Relaxed surfaces of LuNaF4 (P3)

Miller indices refer to the conventional cell with roughly a = 5.9 Å, c = 6.9 Å. A slab's termination, or an adsorbate's site, needn't be the most stable one. Unless it was free, the lattice is the bulk crystal's, which may come from another functional.

A (10-12) slab (48 F, 12 Lu and 12 Na atoms), relaxed in r2SCAN with the first 28 atoms held:
72
Lattice="5.8999 0 0 0 12.3301 0 0 0 26.4719" pbc="T T F"
F 3.655 4.964 11.343
Lu 0 4.846 11.646
Lu 2.95 10.972 11.587
F 0.698 11.258 11.57
Na 2.95 2.819 11.687
Na 0 9 11.709
Lu 0 1.019 12.065
Na 2.95 7.18 12.058
F 2.279 0.744 12.275
F 5.308 6.914 12.281
F 0.891 3.021 12.655
F 3.863 9.335 12.869
F 1.472 5.651 13.134
F 4.461 11.868 13.089
F 4.304 2.009 13.338
F 1.339 8.334 13.545
F 5.02 4.801 13.707
F 2.11 10.905 13.74
F 0.705 0.73 14.202
Lu 0 6.738 14.446
F 3.648 7.023 14.429
Lu 2.95 0.612 14.505
Na 0 10.915 14.546
Na 2.95 4.765 14.569
Na 0 2.945 14.917
Lu 2.95 9.115 14.924
F 2.358 2.679 15.14
F 5.229 8.84 15.134
F 4.113 9.75 7.518
F 1.355 4.091 7.82
F 5.287 1.075 7.857
F 2.341 6.787 7.912
F 0.854 9.027 8.389
Na 0.085 7.007 8.526
F 3.661 3.096 8.652
Na 3.142 0.764 8.752
Lu 5.855 2.822 8.828
Lu 2.877 8.911 8.884
Na 5.803 11.032 8.867
F 5.159 4.964 9.225
Lu 2.886 5.164 9.228
F 2.338 11.095 9.376
F 3.959 7.171 9.7
F 1.038 1.316 9.949
F 1.491 3.8 10.286
F 4.401 9.864 10.274
F 1.329 6.245 10.378
F 4.313 0.261 10.632
F 5.052 2.831 10.869
F 2.072 9.003 10.929
F 3.844 11.102 15.483
F 0.91 5.022 15.591
F 4.436 1.417 15.974
F 1.491 7.589 16.031
F 1.381 10.102 16.136
F 4.374 4.041 16.236
F 2.04 0.556 16.543
F 5.027 6.589 16.507
F 3.702 8.783 17.082
Lu 3.043 2.651 17.324
Lu 0.021 8.793 17.343
F 0.834 2.764 17.477
Na 5.779 0.573 17.609
Lu 0.037 4.881 17.597
Na 3.008 11.042 17.776
F 5.295 10.718 17.95
F 2.171 4.82 17.961
Na 2.614 7.105 18.159
F 3.685 1.111 18.549
F 0.272 6.806 18.611
F 4.5 3.794 18.707
F 1.6 9.107 18.659

A (10-12) slab (48 F, 12 Lu and 12 Na atoms), relaxed in r2SCAN with the first 28 atoms held:
72
Lattice="5.8999 0 0 0 12.3301 0 0 0 26.8816" pbc="T T F"
F 3.655 4.964 11.547
Lu 2.95 10.972 11.792
F 0.698 11.258 11.775
Na 2.95 2.819 11.892
Lu 0 4.846 11.851
Na 0 9 11.914
Lu 0 1.019 12.27
Na 2.95 7.18 12.262
F 2.279 0.744 12.48
F 5.308 6.914 12.486
F 0.891 3.021 12.86
F 3.863 9.335 13.073
F 1.472 5.651 13.338
F 4.461 11.868 13.294
F 4.304 2.009 13.543
F 1.339 8.334 13.75
F 5.02 4.801 13.912
F 2.11 10.905 13.944
F 0.705 0.73 14.407
F 3.648 7.023 14.634
Lu 2.95 0.612 14.71
Lu 0 6.738 14.651
Na 2.95 4.765 14.773
Na 0 10.915 14.751
Na 0 2.945 15.122
Lu 2.95 9.115 15.129
F 2.358 2.679 15.345
F 5.229 8.84 15.339
F 1.667 2.055 7.741
F 3.409 6.991 7.929
F 1.418 4.783 8.078
Na 0.134 6.733 8.282
F 0.989 8.769 8.251
F 5.1 1.087 8.399
F 4.082 3.625 8.355
Na 3.011 0.818 8.872
Lu 0.21 2.897 8.88
Lu 2.786 8.679 9.284
Lu 3.138 5.288 9.362
F 2.302 10.945 9.507
Na 0.046 11.573 9.455
F 5.379 5.149 9.723
F 1.646 6.776 10.052
F 4.083 7.268 10.233
F 1.063 1.307 10.294
F 4.401 9.886 10.32
F 1.617 3.961 10.453
F 4.284 0.194 10.875
F 5.074 2.843 10.99
F 2.041 9.033 11.227
F 3.868 11.105 15.689
F 0.857 5.027 15.836
F 1.528 7.635 16.143
F 4.424 1.418 16.197
F 1.411 10.122 16.401
F 4.275 4.111 16.485
F 2.009 0.526 16.699
F 5.185 6.716 16.812
F 3.686 8.866 17.334
Lu 2.986 2.591 17.534
Lu 0.009 8.809 17.484
F 0.804 2.697 17.672
Na 5.777 0.618 17.883
Lu 5.824 4.803 17.904
Na 3.166 11.197 17.899
F 5.433 10.728 18.227
F 2.052 4.784 18.283
Na 3.02 6.856 18.561
F 3.568 0.952 18.714
F 4.464 3.456 18.876
F 1.302 8.196 18.923
F 5.069 6.187 19.237

A (2-1-11) slab (48 F, 12 Lu and 12 Na atoms), relaxed in r2SCAN with the first 27 atoms held:
72
Lattice="9.0783 0 0 3.327 8.4467 0 0 0 25.8522" pbc="T T F"
Lu 5.219 1.493 11.168
F 2.971 1.725 11.188
F 7.29 5.165 11.176
Na 3.829 4.668 11.441
F 7.798 7.818 11.386
F 9.394 1.657 11.726
F 9.855 4.499 11.778
Lu 11.827 8.053 11.873
F 4.984 7.932 11.99
F 5.404 3.356 12.449
Na 7.834 3.274 12.52
F 6.9 1.03 12.619
F 9.932 6.881 12.565
Na 6.472 6.467 12.807
F 3.186 6.161 13.045
F 2.881 3.486 13.116
Lu 1.99 1.355 13.201
F 4.299 1.285 13.271
F 0.129 0.289 13.888
Lu 10.463 5.064 13.88
F 8.215 5.296 13.9
F 9.715 2.942 14.098
Na 9.073 8.239 14.153
F 5.56 5.227 14.438
F 6.021 8.07 14.49
Lu 4.665 3.177 14.585
F 6.901 3.056 14.703
F 3.669 4.797 7.019
F 11.867 7.896 7.078
F 5.933 3.252 7.593
Lu 3.793 2.931 8.1
Na 6.976 0.605 8.245
F 2.211 1.638 8.17
Lu 3.043 6.393 8.43
F 10.024 6.606 8.516
F 4.747 1.122 8.974
F 7.46 6.489 9.021
F 2.499 4.207 9.146
F 8.81 4.32 9.21
Lu 6.706 4.463 9.229
F 4.989 5.855 9.278
F 3.57 8.186 9.679
Na 5.944 8.18 9.752
Na 10.087 2.668 9.949
F 4.78 3.432 9.952
F 7.035 2.505 10.171
F 10.037 8.355 10.392
Lu 9.164 6.226 10.512
F 11.48 6.22 10.586
Na 4.097 6.915 15.125
F 2.799 2.045 15.197
F 10.671 6.967 15.168
F 3.137 4.688 15.345
F 5.127 1.276 15.718
Na 8.32 1.376 15.676
F 8.043 7.051 15.749
Lu 7.273 4.854 16.01
F 9.591 4.854 15.962
Lu 3.254 0.239 16.593
F 1.151 0.564 16.632
F 5.392 3.811 16.656
F 5.753 6.548 16.831
F 7.974 3.066 17.059
Na 1.303 2.989 17.158
Lu 9.698 6.815 17.226
F 7.405 0.175 17.349
Na 4.07 5.206 17.648
Na 6.006 1.872 17.754
F 3.268 1.992 17.801
F 8.078 5.564 17.912
F 8.201 8.242 18.037
F 11.136 5.655 18.179

A (10-11) slab (36 F, 9 Lu and 9 Na atoms), relaxed in r2SCAN with the first 18 atoms held:
54
Lattice="5.8999 0 0 2.9499 8.5857 0 0 0 26.9699" pbc="T T F"
Na 5.9 6.257 11.726
F 6.605 3.93 11.79
F 6.813 8.559 11.773
F 2.358 6.08 12.025
F 2.11 1.744 12.071
Lu 2.95 3.92 12.115
F 4.289 7.84 12.744
Na 5.9 2.022 12.829
F 4.422 5.173 13.25
F 3.841 2.534 13.674
Lu 2.95 0.45 13.784
F 6.598 6.899 14.015
F 5.229 0.261 14.074
F 2.07 4.563 14.074
Lu 2.95 6.635 14.126
F 1.354 1.807 14.656
Na 5.9 4.816 14.898
F 4.461 7.981 15.244
Na 5.942 0.742 7.817
F 1.059 2.959 7.843
F 5.051 4.778 7.85
F 3.44 6.855 7.836
F 2.255 0.3 7.888
Na 2.851 4.449 8.177
Lu 5.461 6.801 8.398
F 4.302 2.232 8.627
F 7.209 8.14 9.093
F 6.855 5.505 9.451
Lu 5.903 3.466 9.616
F 0.681 1.305 9.943
Lu 2.931 1.132 9.991
F 2.311 3.291 10.032
F 4.92 7.628 10.21
F 4.351 4.9 10.449
Na 2.812 7.8 10.757
F 4.454 2.449 11.131
Na 2.92 3.173 15.788
F 3.87 5.46 15.839
F 3.662 0.875 15.913
F 5.271 3.058 16.07
Lu 5.906 0.884 16.234
F 8.023 7.299 16.2
F 7.278 4.833 16.999
F 1.422 2.174 17.343
Na 6.074 7.666 17.363
Lu 3.082 6.071 17.805
F 3.92 8.128 17.773
Lu 5.787 3.673 18.131
F 4.901 1.627 18.18
F 5.175 5.795 18.313
F 3.581 3.957 18.371
F 7.563 6.934 18.969
Na 2.725 2.065 19.138
F 6.876 3.306 19.81
